Relaxed surfaces of Zn3Al3O8 (R-3m)

Miller indices refer to the conventional cell with roughly a = 5.8 Å, c = 14.2 Å. A slab's termination, or an adsorbate's site, needn't be the most stable one. Unless it was free, the lattice is the bulk crystal's, which may come from another functional.

A (01-12) slab (9 Al, 24 O and 9 Zn atoms, net moment 2.7 μB), relaxed in r2SCAN with the first 14 atoms held:
42
Lattice="5.7342 0 0 0 5.8051 0 0 0 25.2795" pbc="T T F"
O 2.867 5.754 11.049
O 2.867 3.211 11.13
Al 1.434 4.46 11.158
Al 4.301 4.46 11.158
O 0 5.709 11.186
O 0 3.165 11.266
Zn 2.867 1.556 12.165
O 1.314 4.411 13.055
O 4.42 4.411 13.055
Zn 0 0.141 13.197
Al 0 3.044 13.197
O 1.314 1.676 13.34
O 4.42 1.676 13.34
Zn 2.867 4.531 14.23
O 2.867 2.433 6.903
O 0 0.256 6.96
O 0 2.686 7.043
O 2.867 0.305 7.202
Al 1.325 1.455 7.216
Al 4.409 1.455 7.216
Zn 0 4.389 7.893
Al 2.867 0.092 9.145
O 1.565 1.461 9.054
O 4.17 1.461 9.054
Zn 2.867 2.997 9.073
O 1.559 4.51 9.213
O 4.175 4.51 9.213
Zn 0 1.562 10.193
O 0 2.915 15.133
Al 1.451 1.67 15.226
Al 4.283 1.67 15.226
O 0 0.411 15.344
O 2.867 0.376 15.308
O 2.867 2.911 15.309
Zn 0 4.399 16.283
Al 2.867 0.228 17.139
O 1.596 1.624 17.242
O 4.138 1.624 17.242
Zn 2.867 3.259 17.342
O 1.542 4.82 17.509
O 4.192 4.82 17.509
Zn 0 0.629 17.645

A (01-12) slab (18 Al, 48 O and 18 Zn atoms, net moment 5.3 μB), relaxed in r2SCAN with the first 30 atoms held:
84
Lattice="5.8051 0 0 0 11.4684 0 0 0 26.1777" pbc="T T F"
Zn 1.556 2.867 11.049
Zn 1.556 8.601 11.049
O 4.411 1.314 11.94
O 4.411 4.42 11.94
O 4.411 7.048 11.94
O 4.411 10.155 11.94
Zn 0.141 0 12.082
Al 3.044 0 12.082
Zn 0.141 5.734 12.082
Al 3.044 5.734 12.082
O 1.676 1.314 12.224
O 1.676 4.42 12.224
O 1.676 7.048 12.224
O 1.676 10.155 12.224
Zn 4.531 2.867 13.115
Zn 4.531 8.601 13.115
O 2.922 0 14.013
O 2.922 5.734 14.013
O 0.379 0 14.094
Al 1.628 1.434 14.122
O 2.876 2.867 14.15
Al 1.628 4.301 14.122
O 0.379 5.734 14.094
Al 1.628 7.168 14.122
O 2.876 8.601 14.15
Al 1.628 10.035 14.122
O 0.333 2.867 14.23
O 0.333 8.601 14.23
Zn 4.529 0 15.128
Zn 4.529 5.734 15.128
Zn 5.529 0 7.62
O 1.259 1.486 7.782
O 1.26 9.982 7.783
Zn 2.887 2.811 7.947
O 1.424 4.048 7.861
O 1.424 7.42 7.861
Zn 2.887 8.657 7.947
O 4.477 1.584 8.047
O 4.477 9.884 8.047
O 4.477 4.062 8.115
O 4.477 7.406 8.115
Al 0.104 2.885 8.17
Al 0.105 8.583 8.17
Zn 1.543 5.734 8.817
Zn 1.706 0 9.047
O 5.688 0 9.952
O 3.194 2.841 10.01
O 5.726 2.845 10
Al 4.395 4.316 10.013
O 5.673 5.734 9.992
Al 4.395 7.152 10.013
O 3.194 8.627 10.01
O 5.726 8.623 10
Al 4.444 1.455 10.071
O 3.119 5.734 10.128
Al 4.444 10.014 10.07
O 3.196 0 10.162
O 1.567 1.562 16.068
Al 0.189 2.867 16.148
O 1.566 4.175 16.066
O 1.585 7.29 16.093
Al 0.22 8.602 16.113
Zn 3.145 8.601 16.075
O 1.586 9.91 16.096
Zn 3.095 2.868 16.205
O 4.63 1.554 16.271
O 4.631 4.181 16.271
O 4.66 7.32 16.312
O 4.659 9.882 16.312
Zn 1.681 0.062 17.348
Zn 1.679 5.672 17.35
Al 4.636 1.315 18.102
O 0.002 2.868 18.101
Al 4.636 4.419 18.102
Al 4.638 7.081 18.121
Al 4.638 10.123 18.12
O 0.119 8.601 18.158
O 3.384 5.768 18.273
O 3.385 11.435 18.274
O 0.032 5.76 18.406
O 0.033 11.443 18.404
O 3.689 2.868 18.454
Zn 1.845 8.604 18.595
O 3.623 8.602 18.663

A (01-15) slab (15 Al, 40 O and 15 Zn atoms, net moment 5 μB), relaxed in r2SCAN with the first 25 atoms held:
70
Lattice="5.7342 0 0 2.8671 9.552 0 0 0 26.3355" pbc="T T F"
O 4.42 8.469 11.018
O 7.048 8.469 11.018
Al 2.867 0.214 11.473
O 1.553 1.511 11.928
O 4.181 1.511 11.928
O 5.734 6.497 12.154
O 2.867 6.398 12.258
Zn 5.734 4.559 12.383
Zn 2.867 2.839 12.713
Al 4.301 7.615 12.713
Al 7.168 7.615 12.713
Zn 5.734 1.118 13.042
O 5.734 8.832 13.167
O 2.867 8.732 13.271
O 1.553 4.166 13.497
O 4.181 4.166 13.497
Al 2.867 5.463 13.952
O 4.181 6.761 14.407
O 7.288 6.761 14.407
O 2.867 2.194 14.633
O 5.734 2.095 14.737
Zn 2.867 0.256 14.862
Al 1.434 3.312 15.192
Al 4.301 3.312 15.192
Zn 2.867 8.088 15.192
O 4.233 1.126 6.875
O 2.857 5.736 7.049
O 5.714 5.564 7.366
Zn 5.62 1.982 7.731
Zn 2.817 3.989 7.68
Al 7.19 6.639 7.835
Al 4.252 6.662 7.843
O 5.74 7.875 8.086
Zn 3.307 0.133 8.162
O 2.842 7.849 8.213
O 1.264 3.159 8.404
O 4.359 3.289 8.541
Al 5.715 4.566 8.953
O 4.407 5.843 9.504
O 7.055 5.797 9.483
O 5.711 1.243 9.632
O 2.872 1.131 9.753
Zn 2.89 8.84 9.874
Al 1.411 2.342 10.201
Al 4.303 2.376 10.245
Zn 5.739 7.144 10.244
O 5.74 3.582 10.647
Zn 2.862 5.408 10.61
O 2.843 3.463 10.747
Zn 5.733 6.318 15.465
O 5.737 4.408 15.733
O 2.885 4.523 15.654
O 4.168 9.428 15.903
O 7.265 9.388 15.999
Al 5.71 1.14 16.461
O 1.301 2.44 16.917
O 4.435 2.473 16.949
O 5.662 7.331 17.174
O 2.906 7.395 17.252
Zn 3.054 5.427 17.416
Al 4.295 8.642 17.544
Zn 2.868 1.735 17.709
Zn 5.782 3.753 17.717
Al 7.226 8.595 17.799
O 5.771 0.187 18.079
O 5.703 9.52 18.309
O 7.179 4.957 18.376
O 4.618 5.117 18.533
Al 5.994 6.223 18.547
O 6.87 7.559 19.374

A (11-23) slab (15 Al, 40 O and 15 Zn atoms, net moment 4.8 μB), relaxed in r2SCAN with the first 26 atoms held:
70
Lattice="5.8051 0 0 2.8321 9.5196 0 0 0 26.2051" pbc="T T F"
Zn 1.274 1.348 10.876
Al 4.178 3.075 11.172
Zn 2.691 7.835 11.172
Al 5.594 7.835 11.172
Zn 7.081 4.801 11.467
O 4.226 6.586 11.606
O 2.929 1.791 11.811
O 5.472 1.826 11.884
O 6.961 6.709 11.864
Al 4.178 0.484 12.4
O 4.226 3.779 12.937
O 5.715 8.662 12.917
O 8.259 8.697 12.989
O 6.961 3.902 13.195
Zn 4.106 5.687 13.334
Zn 2.691 2.653 13.629
Al 5.594 2.653 13.629
Al 7.01 7.413 13.629
Zn 4.108 9.14 13.925
O 4.226 1.405 14.063
O 1.156 1.527 14.321
O 5.761 6.13 14.269
O 2.499 6.165 14.341
Al 7.01 4.823 14.858
O 5.715 3.481 15.374
O 7.058 8.118 15.395
O 2.444 2.493 6.975
Al 1.596 1.132 7.803
O 0.239 0.006 7.987
O 1.372 4.547 8.027
O 5.549 9.329 8.021
O 4.165 4.675 8.271
Al 2.761 3.514 8.64
Zn 7.099 6.32 8.631
Zn 5.671 3.527 8.716
Al 4.229 8.298 8.795
Zn 4.364 0.38 8.916
O 1.343 2.268 9.164
O 2.999 6.959 9.177
O 4.141 2.349 9.307
O 5.484 6.98 9.401
Al 4.184 5.632 9.928
O 2.873 4.316 10.44
O 4.244 8.955 10.5
O 5.416 4.36 10.557
O 6.977 9.073 10.707
O 2.452 3.522 15.484
O 4.019 8.232 15.705
Zn 4.141 0.502 15.754
Al 2.608 7.013 16.023
Al 1.189 2.244 16.074
Zn 5.525 6.965 16.119
Zn 4.142 3.913 16.435
O 7.074 5.744 16.567
O 5.759 0.999 16.703
O 2.502 0.947 16.755
O 3.94 5.865 16.829
Al 3.979 9.232 17.328
O 2.638 7.945 17.79
O 1.282 2.965 17.934
O 3.972 3.01 18.152
Zn 1.871 4.749 18.197
O 5.159 7.825 18.198
Al 2.676 1.743 18.421
Al 3.788 6.697 18.436
Zn 5.476 1.859 18.588
Zn 6.857 8.532 18.682
O 1.217 0.703 18.958
O 3.963 0.783 19.263
O 2.836 5.713 19.446

A (02-21) slab (15 Al, 40 O and 15 Zn atoms, net moment 5 μB), relaxed in r2SCAN with the first 23 atoms held:
70
Lattice="5.7342 0 0 -2.8671 9.6797 0 0 0 26.172" pbc="T T F"
Zn 2.867 4.415 11.345
O 1.553 2.963 11.863
O 4.181 2.963 11.863
O 2.867 7.751 11.924
O 0 7.767 12.067
Zn -2.867 9.678 12.259
Al 2.867 1.783 12.568
Al -1.434 6.623 12.568
Al 1.434 6.623 12.568
Zn 0 3.567 12.878
O 2.867 5.478 13.069
O 0 5.494 13.212
O 1.553 0.603 13.274
O 4.181 0.603 13.274
Zn 0 8.83 13.791
O -1.314 7.378 14.309
O 1.314 7.378 14.309
O 2.867 2.487 14.37
O 0 2.503 14.514
Zn 2.867 4.414 14.705
Al 1.434 1.358 15.015
Al 4.301 1.358 15.015
Al 0 6.198 15.015
O 4.594 3.656 6.856
O -0.013 8.564 7.108
O 2.852 8.456 7.166
Zn 2.788 0.681 7.54
Al -0.195 2.637 7.844
Al -1.393 7.537 7.777
Al 1.369 7.525 7.786
Zn 3.425 4.499 8.028
O -0.015 6.322 8.022
O 1.289 1.681 8.14
O 2.888 6.289 8.31
O 4.361 1.398 8.393
Zn 2.846 9.643 8.833
O -0.027 3.374 9.505
O 1.539 8.186 9.482
O -1.567 8.254 9.464
O 2.89 3.375 9.583
Zn 0.033 5.383 9.726
Al 1.435 2.265 10.101
Al 4.287 2.189 10.172
Al 2.864 7.044 10.15
Zn 0 8.828 10.468
O 0.032 1.068 10.555
O 2.848 1.091 10.73
O -1.538 5.875 10.815
O 1.555 5.857 10.833
Zn 2.866 7.931 15.335
O 2.878 0.214 15.529
O 0.011 0.208 15.602
O 1.294 4.995 15.637
O -1.323 5.035 15.737
Zn -0.035 3.559 16.271
O 4.429 2.036 16.832
O 1.298 2.105 16.784
O 0.031 6.924 16.865
O 2.802 6.917 17.02
Al 0.046 0.803 17.348
Al 1.46 5.666 17.309
Zn 0.119 8.883 17.254
Al -1.435 5.748 17.525
Zn 2.874 2.877 17.553
O 0.03 4.66 17.934
O 2.842 4.683 18.021
O -1.468 9.568 18.148
O 1.752 9.38 18.213
Zn 3.098 8.117 18.612
O -1.583 6.669 19.195
